Relaxed structures: FrAg2CuSe2

In FrAg2CuSe2, one Ag atom in 8 was replaced by Mg, Ca or Pb. All runs used one cell of 24 atoms, in which the atoms and the lattice relaxed.

FrAg2CuSe2 (C2/m), relaxed in r2SCAN:
{"group": "C2/m", "cell": {"a": 9.565, "b": 5.979, "c": 7.065, "beta": 90.85}, "sites": [["Ag", "4f", 0.25, 0.25, 0.5], ["Cu", "2d", 0, 0.5, 0.5], ["Fr", "2a", 0, 0, 0], ["Se", "4i", 0.1504, 0.5, 0.7513]]}

Mg substituting for Ag in FrAg2CuSe2 (C2/m), 1 in 8, spin-polarized, relaxed in r2SCAN:
24
Lattice="0.17 5.9753 -7.1913 0.1785 -5.9813 -7.1964 -9.4963 0.0066 -0.0997" pbc="T T T"
Se -5.858 -0.028 -12.71
Cu -9.219 -2.986 -10.881
Ag -6.876 -1.456 -10.852
Cu -4.5 -0.022 -10.872
Mg -6.862 1.495 -10.865
Cu -9.224 3.012 -10.858
Ag -2.092 -1.497 -10.807
Ag -2.114 1.492 -10.815
Se -7.829 -2.994 -9.087
Se -3.13 -0.005 -9.063
Se -7.866 3.018 -9.02
Fr -4.549 -2.979 -7.269
Fr 0.151 -0.013 -7.169
Fr -4.55 2.986 -7.212
Se -6.064 0.009 -5.452
Se -1.267 -2.987 -5.376
Se -1.283 2.992 -5.385
Ag -7.018 -1.529 -3.686
Cu -4.675 0 -3.657
Ag -7.036 1.498 -3.671
Ag -2.305 -1.494 -3.632
Ag -2.288 1.495 -3.621
Se -3.293 -0.002 -1.857
Fr -0.026 0.003 -0.031

Mg substituting for Ag in FrAg2CuSe2 (C2/m), 1 in 8, spin-polarized, relaxed in PBEsol:
24
Lattice="0.1466 5.8632 -7.0504 0.1437 -5.8808 -7.0654 -9.3372 -0.0025 -0.1324" pbc="T T T"
Se -5.828 -0.02 -12.534
Cu -9.103 -2.945 -10.727
Ag -6.791 -1.458 -10.703
Cu -4.461 -0.041 -10.709
Mg -6.785 1.453 -10.684
Cu -9.108 2.947 -10.659
Ag -2.093 -1.48 -10.605
Ag -2.116 1.454 -10.618
Se -7.728 -2.933 -8.924
Se -3.135 -0.008 -8.879
Se -7.742 2.926 -8.834
Fr -4.493 -2.937 -7.169
Fr -4.49 2.922 -7.076
Fr 0.114 -0.018 -7.017
Se -5.988 -0.024 -5.394
Se -1.244 -2.946 -5.307
Se -1.286 2.937 -5.325
Ag -6.925 -1.499 -3.615
Ag -2.286 -1.475 -3.58
Cu -4.613 -0.012 -3.592
Ag -6.93 1.462 -3.626
Ag -2.261 1.463 -3.56
Se -3.237 -0.011 -1.795
Fr -0.033 0.004 -0.044

Ca substituting for Ag in FrAg2CuSe2 (C2/m), 1 in 8, spin-polarized, relaxed in r2SCAN:
24
Lattice="0.121 6.0662 -7.1452 0.2208 -6.1264 -7.1946 -9.5095 0.0799 -0.1035" pbc="T T T"
Se -5.784 -0.185 -12.756
Cu -4.393 -0.186 -10.957
Ag -6.827 -1.598 -10.914
Cu -9.192 -3.035 -10.838
Ag -2.007 -1.575 -10.776
Ca -6.888 1.539 -10.826
Ag -2.134 1.499 -10.775
Se -7.783 -3.05 -9.059
Se -3.125 -0.076 -9.078
Se -7.993 3.263 -8.897
Fr -4.515 -3.044 -7.262
Fr 0.139 -6.083 -7.184
Fr -4.527 3.015 -7.22
Fr 0.127 -0.025 -7.142
Se -6.114 0.062 -5.449
Se -1.263 -2.992 -5.326
Se -1.274 3.024 -5.349
Cu -4.705 0.046 -3.669
Ag -7.059 1.569 -3.656
Ag -2.381 -1.493 -3.628
Ag -7.07 -1.39 -3.594
Ag -2.304 1.529 -3.605
Cu 0.005 -2.882 -3.447
Se -3.334 0.034 -1.86

Ca substituting for Ag in FrAg2CuSe2 (C2/m), 1 in 8, spin-polarized, relaxed in PBEsol:
24
Lattice="0.0995 5.9594 -6.9955 0.2065 -6.0246 -7.0486 -9.3731 0.0852 -0.1219" pbc="T T T"
Se -5.732 -0.172 -12.563
Cu -4.354 -0.175 -10.757
Ag -6.723 -1.576 -10.73
Cu -9.076 -2.97 -10.646
Ag -1.994 -1.549 -10.56
Ca -6.814 1.513 -10.618
Ag -2.127 1.47 -10.557
Se -7.67 -2.967 -8.87
Se -3.103 -0.08 -8.87
Se -7.895 3.198 -8.672
Fr -4.454 -2.994 -7.138
Fr -4.477 2.953 -7.074
Fr 0.123 -5.972 -7.044
Fr 0.1 -0.025 -6.981
Se -6.057 0.034 -5.37
Se -1.275 2.973 -5.28
Se -1.25 -2.938 -5.248
Ag -2.36 -1.469 -3.558
Cu -4.651 0.037 -3.594
Ag -6.967 1.546 -3.596
Ag -7.004 -1.357 -3.511
Ag -2.28 1.503 -3.535
Cu 0 -2.843 -3.361
Se -3.285 0.033 -1.789

Pb substituting for Ag in FrAg2CuSe2 (C2/m), 1 in 8, spin-polarized, relaxed in r2SCAN:
24
Lattice="0.2235 5.8854 -7.0535 0.1202 -6.2941 -7.4014 -9.3861 -0.0837 -0.0941" pbc="T T T"
Se -5.678 -0.718 -13.05
Cu -4.389 -0.523 -11.189
Ag -6.757 -1.996 -11.145
Ag -2.085 -1.892 -10.937
Pb -6.769 1.153 -10.868
Ag -2.076 1.195 -10.821
Cu 0.237 2.913 -10.453
Se -7.734 -3.375 -9.251
Se -3.226 -0.371 -9.246
Se -7.86 3.025 -8.686
Fr -9.206 -0.226 -7.408
Fr 0.045 -6.166 -7.331
Fr -4.555 -3.353 -7.275
Fr -4.42 2.671 -7.258
Se -6.027 -0.204 -5.432
Se -1.149 -3.124 -5.343
Se -1.24 2.906 -5.332
Ag -2.29 -1.603 -3.652
Cu -4.627 -0.139 -3.655
Ag -6.941 1.357 -3.641
Ag -2.248 1.399 -3.594
Cu -9.254 2.854 -3.627
Ag -7.004 -1.583 -3.538
Se -3.255 -0.108 -1.855

Pb substituting for Ag in FrAg2CuSe2 (C2/m), 1 in 8, spin-polarized, relaxed in PBEsol:
24
Lattice="0.2273 5.7598 -6.9332 0.2254 -6.0451 -7.1762 -9.4096 -0.004 -0.0232" pbc="T T T"
Se -5.554 -0.53 -12.719
Ag -6.65 -1.775 -10.843
Cu -4.301 -0.325 -10.829
Ag -1.989 -1.727 -10.684
Pb -6.717 1.259 -10.569
Ag -2.013 1.261 -10.557
Cu 0.275 2.846 -10.286
Se -7.629 -3.079 -8.956
Se -3.055 -0.292 -8.931
Se -7.881 3.048 -8.419
Fr 0.178 -5.883 -7.062
Fr -4.46 -3.146 -7.1
Fr 0.207 -0.093 -7.082
Fr -4.431 2.644 -7.12
Se -1.198 -2.946 -5.251
Se -1.258 2.846 -5.286
Se -6.033 -0.163 -5.249
Ag -2.264 -1.512 -3.498
Cu -4.616 -0.081 -3.491
Ag -6.944 1.401 -3.514
Ag -2.239 1.403 -3.503
Cu -9.272 2.883 -3.537
Ag -7.012 -1.468 -3.362
Se -3.22 -0.039 -1.72
